Relaxed surfaces of GeSnS2Ga4 (I-4)

Miller indices refer to the conventional cell with roughly a = 5.7 Å, c = 11.5 Å. A slab's termination, or an adsorbate's site, needn't be the most stable one. Unless it was free, the lattice is the bulk crystal's, which may come from another functional.

A (110) slab (12 Ga, 3 Ge, 6 S and 3 Sn atoms), relaxed in r2SCAN with the first 8 atoms held:
24
Lattice="7.0563 0 0 -2.4473 6.6183 0 0 0 24.4561" pbc="T T F"
Ge 0 0 11.247
Ga -0.008 2.438 11.173
S 2.305 3.309 11.247
Ga 2.32 5.78 11.322
Ga -1.257 5.88 13.243
S 3.528 0 13.263
Ga 3.41 2.448 13.284
Sn -1.224 3.309 13.263
Ge 2.656 3.148 6.791
S -2.423 6.593 7.313
Ga 2.553 5.466 7.552
Ga 0.498 2.272 7.716
Ga 3.448 2.608 9.111
S -1.195 3.302 9.144
Sn 3.508 0.035 9.253
Ga -1.329 5.747 9.265
Ge 2.281 3.333 15.241
S 0.028 0.003 15.315
Ga 0.031 2.453 15.351
Ga 2.193 5.785 15.386
Ga 3.753 2.284 16.831
Ga -0.803 5.61 16.794
S -1.219 3.33 17.21
Sn 1.458 6.502 17.899

A (100) slab (16 Ga, 4 Ge, 8 S and 4 Sn atoms), relaxed in r2SCAN:
32
Lattice="5.7029 0 0 0 11.5811 0 0 0 25.7624" pbc="T T F"
Ga 3.345 1.034 7.421
Ga 1.659 10.752 7.817
S 2.657 8.791 8.54
Ge 5.303 0.18 8.676
Sn 2.698 3.318 8.662
S 0.748 5.148 8.725
Ga 1.611 7.059 9.957
Ga 4.048 10.092 9.961
Ga 1.259 1.494 10.052
Ga 4.627 4.478 10.097
Sn 5.689 8.577 11.321
S 2.696 11.577 11.446
S 5.674 2.867 11.542
Ge 3.04 5.784 11.49
Ga 4.207 1.353 12.782
Ga 1.547 4.357 12.849
Ga 1.304 10.148 12.914
Ga 4.348 7.143 12.981
S 2.88 8.658 14.221
S 0.156 5.787 14.317
Ge 5.514 11.575 14.273
Sn 2.865 2.786 14.441
Ga 1.593 7.284 15.711
Ga 3.927 10.268 15.665
Ga 1.24 1.268 15.805
Ga 4.506 4.301 15.801
S 2.103 10.938 17.038
Ge 3.251 5.971 17.086
Sn 0.153 9.109 17.101
S 0.194 3.001 17.222
Ga 1.192 4.961 17.946
Ga 5.209 6.825 18.341

A (112) slab (32 Ga, 8 Ge, 16 S and 8 Sn atoms), relaxed in r2SCAN with the first 16 atoms held:
64
Lattice="8.0651 0 0 0 14.1126 0 0 0 27.5391" pbc="T T F"
Ga 0.075 4.601 13.748
Ga 0.075 11.658 13.748
Ga 6.029 0.963 13.758
Ga 3.958 4.625 13.781
Ga 6.029 8.019 13.758
Ga 3.958 11.681 13.781
Ga 2.037 1.048 13.881
Ga 2.037 8.104 13.881
S 2.016 3.385 14.619
Sn 6.049 3.385 14.619
S 0 6.914 14.619
Ge 4.033 6.914 14.619
S 2.016 10.442 14.619
Sn 6.049 10.442 14.619
S 0 13.97 14.619
Ge 4.033 13.97 14.619
Ga 5.75 10.742 7.493
Sn 6.824 6.121 7.572
Ga 6.399 3.522 7.683
Ga 4.258 6.529 7.662
Ge 4.544 1.924 7.92
Ga 2.331 3.007 7.932
S 2.257 5.342 8.014
Ge 3.992 9.063 7.979
S 7.862 9.809 8.026
Ga 2.019 10.476 7.975
Sn 4.945 13.297 8.01
S 0.178 2.113 8.065
S 2.407 12.731 8.098
Ga 6.223 5.838 10.258
Ga 4.249 2.282 10.432
Ga 2.115 5.572 10.406
Ga 0.031 2.328 10.514
Ga 4.078 9.325 10.481
Ga 7.946 9.416 10.478
Ga 2.016 12.731 10.457
Ga 5.985 12.864 10.48
S 4.193 4.603 11.19
S 6.04 8.126 11.225
Sn 2.124 1.068 11.31
S 6.144 1.054 11.32
Ge 0.046 4.63 11.295
Sn 1.96 8.054 11.257
S 4.011 11.611 11.346
Ge 8.024 11.701 11.287
Ga 4.384 0.033 17.1
Ga 2.111 3.261 17.112
Ga 4.134 6.928 17.104
Ga 8.01 6.857 17.121
Ga 8.006 13.922 17.13
Ga 6.077 3.475 17.198
Ga 2.093 10.122 17.198
Ga 6.111 10.43 17.223
Sn 2.259 12.736 17.468
Ge 0.03 2.145 17.837
S 4.144 2.235 17.886
S 6.045 5.759 17.91
S 4.141 9.199 17.907
S 6.131 12.831 17.934
Ge 0.002 9.142 18.059
Sn 2.061 5.682 18.184
Ga 0.58 3.481 19.826
Ga 1.198 8.207 20.143
Ga 0.14 5.904 20.381

A (112) slab (32 Ga, 8 Ge, 16 S and 8 Sn atoms), relaxed in r2SCAN with the first 16 atoms held:
64
Lattice="8.0651 0 0 0 14.1126 0 0 0 27.5391" pbc="T T F"
Ga 0.075 4.601 13.748
Ga 0.075 11.658 13.748
Ga 6.029 0.963 13.758
Ga 3.958 4.625 13.781
Ga 6.029 8.019 13.758
Ga 3.958 11.681 13.781
Ga 2.037 1.048 13.881
Ga 2.037 8.104 13.881
S 2.016 3.385 14.619
Sn 6.049 3.385 14.619
S 0 6.914 14.619
Ge 4.033 6.914 14.619
S 2.016 10.442 14.619
Sn 6.049 10.442 14.619
S 0 13.97 14.619
Ge 4.033 13.97 14.619
Sn 6.794 6.123 7.586
Ga 5.789 10.713 7.579
Ga 6.342 3.533 7.719
Ga 4.229 6.518 7.701
Ge 4.49 1.937 7.929
Sn 4.98 13.294 7.947
Ga 2.283 3.042 7.984
S 2.203 5.386 8.038
Ge 4.012 9.042 8
S 7.909 9.757 8.05
Ga 2.054 10.465 8
S 0.129 2.126 8.099
S 2.429 12.718 8.11
Ga 6.21 5.834 10.272
Ga 4.234 2.281 10.432
Ga 2.097 5.579 10.428
Ga 5.986 12.857 10.442
Ga 0.009 2.315 10.532
Ga 4.082 9.317 10.499
Ga 7.958 9.421 10.493
Ga 2.026 12.724 10.46
S 4.174 4.603 11.218
S 6.128 1.047 11.327
Sn 2.114 1.064 11.312
Ge 0.033 4.622 11.304
Sn 1.96 8.057 11.273
S 6.049 8.121 11.254
Ge 8.024 11.71 11.288
S 4.019 11.61 11.355
Ga 8.005 6.819 17.04
Ga 4.368 0.029 17.097
Ga 2.061 3.232 17.083
Ga 4.124 6.916 17.098
Ga 7.987 13.969 17.131
Ga 6.057 3.462 17.208
Ga 2.121 10.157 17.183
Ga 6.037 10.48 17.213
Sn 2.226 12.763 17.48
S 4.106 2.235 17.874
Ge 8.055 2.172 17.908
S 6.058 5.763 17.894
S 4.125 9.2 17.926
Ge 8.039 9.174 17.887
S 6.118 12.84 17.949
Sn 2.043 5.656 18.167
Ga 0.643 7.838 19.855
Ga 1.038 3.147 20
Ga 0.132 5.46 20.405

A (101) slab (24 Ga, 6 Ge, 12 S and 6 Sn atoms), relaxed in r2SCAN with the first 22 atoms held:
48
Lattice="7.0563 0 0 -2.4473 10.433 0 0 0 29.6286" pbc="T T F"
Sn 3.528 1.559 11.604
Sn -1.224 6.775 11.604
Ga 2.312 3.728 12.256
Ga 4.617 8.944 12.256
S 0 3.117 12.883
S 2.305 8.334 12.883
Ga -1.191 5.16 13.604
Ga 1.114 10.377 13.604
S 3.528 4.676 14.162
S -1.224 9.892 14.162
Ga -0.016 1.492 14.746
Ga 2.289 6.709 14.746
Ge 4.752 1.018 15.441
Ge 0 6.235 15.441
Ga 3.646 3.107 16.042
Ga -1.106 8.324 16.042
Sn 1.224 2.577 16.72
Sn 3.528 7.793 16.72
Ga 0.008 4.746 17.372
Ga 2.312 9.962 17.372
S 4.752 4.135 17.999
S 0 9.352 17.999
Ga 3.978 3.462 6.926
S 4.203 7.149 7.748
S 2.05 2.072 7.839
Ga 3.446 8.883 8.922
S 5.839 3.662 9.018
Ga 1.093 3.776 9.014
S 1.126 8.866 8.969
Ga 2.382 0.411 9.615
Ga 4.618 5.782 9.555
Ge 0.074 0.026 10.306
Ge 2.363 5.307 10.383
Ga 5.949 2.101 10.904
Ga 1.167 7.404 10.854
Ga 1.168 0.895 18.704
Ga 3.62 6.146 18.688
S 1.217 5.701 19.217
S 5.93 0.361 19.406
Ga 0.037 7.778 19.945
Ga 4.645 2.964 20.157
Ge 2.266 2.202 20.527
Ge 4.873 6.951 20.623
Ga 0.633 4.086 20.941
Ga 3.29 8.882 20.926
Ga 2.807 0.255 21.78
Sn 5.42 4.734 22.2
Sn 1.169 8.323 22.407

A (102) slab (24 Ga, 6 Ge, 12 S and 6 Sn atoms), relaxed in r2SCAN with the first 16 atoms held:
48
Lattice="5.7029 0 0 0 16.2546 0 0 0 24.581" pbc="T T F"
Ga 4.344 14.277 11.203
S 0 0.062 11.264
Ga 4.315 2.081 11.346
S 0 4.126 11.264
Ga 4.21 6.096 11.258
Sn 0 8.189 11.264
Ga 4.239 10.303 11.251
Ge 0 12.253 11.264
Ga 1.493 4.149 13.235
Ga 1.387 0.175 13.282
Ge 2.851 2.125 13.296
S 2.851 6.188 13.296
S 2.851 10.252 13.296
Ga 1.359 12.223 13.289
Sn 2.851 14.316 13.296
Ga 1.464 8.208 13.378
Sn 0.347 12.232 6.605
Ge 0.289 16.217 6.792
S 0.08 4.199 7.22
S 0.031 8.039 7.243
Ga 4.802 1.966 7.543
Ga 4.622 14.339 7.562
Ga 4.736 10.215 7.7
Ga 4.63 6.072 7.828
Ga 1.369 16.139 9.031
Ga 1.275 12.223 9.145
Sn 2.845 2.008 9.197
Ga 1.381 4.127 9.195
Ga 1.499 8.184 9.186
S 2.856 10.169 9.211
Ge 2.743 6.118 9.293
S 2.859 14.204 9.254
S 5.684 0.136 15.327
Ga 4.184 2.011 15.325
Sn 5.577 4.157 15.27
Ge 5.675 8.329 15.334
S 0.02 12.304 15.32
Ga 4.268 6.356 15.35
Ga 4.263 10.331 15.507
Ga 4.188 14.295 15.522
Ga 1.892 0.007 16.793
Ga 1.888 4.176 16.821
Ga 1.719 8.306 16.985
Ga 1.836 12.332 16.981
S 2.912 6.184 17.289
S 2.906 2.125 17.357
Ge 3.091 14.374 17.769
Sn 3.175 10.271 17.978

A (121) slab (20 Ga, 5 Ge, 10 S and 5 Sn atoms), relaxed in r2SCAN with the first 15 atoms held:
40
Lattice="7.0563 0 0 -0.1428 10.7153 0 0 0 26.4954" pbc="T T F"
Ga 2.312 2.353 11.002
S 0 1.518 11.261
Ga 1.199 6.132 11.541
Sn 5.833 5.342 11.883
Ga 6.898 9.916 12.121
Ge 4.609 9.167 12.506
Ga 5.866 2.968 12.87
S 3.528 2.276 13.129
Ga 4.617 6.937 13.492
S 2.305 6.101 13.751
Ga 3.646 0 14.031
Sn 1.081 9.926 14.374
Ga 2.289 3.784 14.612
Ge 0 3.035 14.997
Ga 1.114 7.552 15.36
Ge 6.589 0.021 7.047
Ga 1.536 1.252 7.568
S 5.818 3.836 8.13
Ga 1.081 3.642 8.159
Ga 6.539 8.91 8.705
Ga 5.855 1.592 8.928
S 4.616 7.572 8.854
Sn 3.424 0.728 9.293
Ga 4.666 5.281 9.615
Ge 2.34 4.662 9.993
Ga 3.443 9.078 10.328
S 1.072 8.414 10.586
S 5.859 6.833 15.59
Ga 0.025 0.822 16.019
S 4.708 10.579 16.346
Ga 6.01 4.627 16.578
Sn 3.545 3.804 16.951
Ga 3.177 1.256 17.224
Ga 4.857 8.235 17.283
Ge 2.493 7.678 17.4
Ga 1.949 5.48 18.083
S 1.191 0.565 18.168
Ga 0.84 8.978 18.548
S 6.842 5.259 18.723
Sn 5.941 7.609 19.691
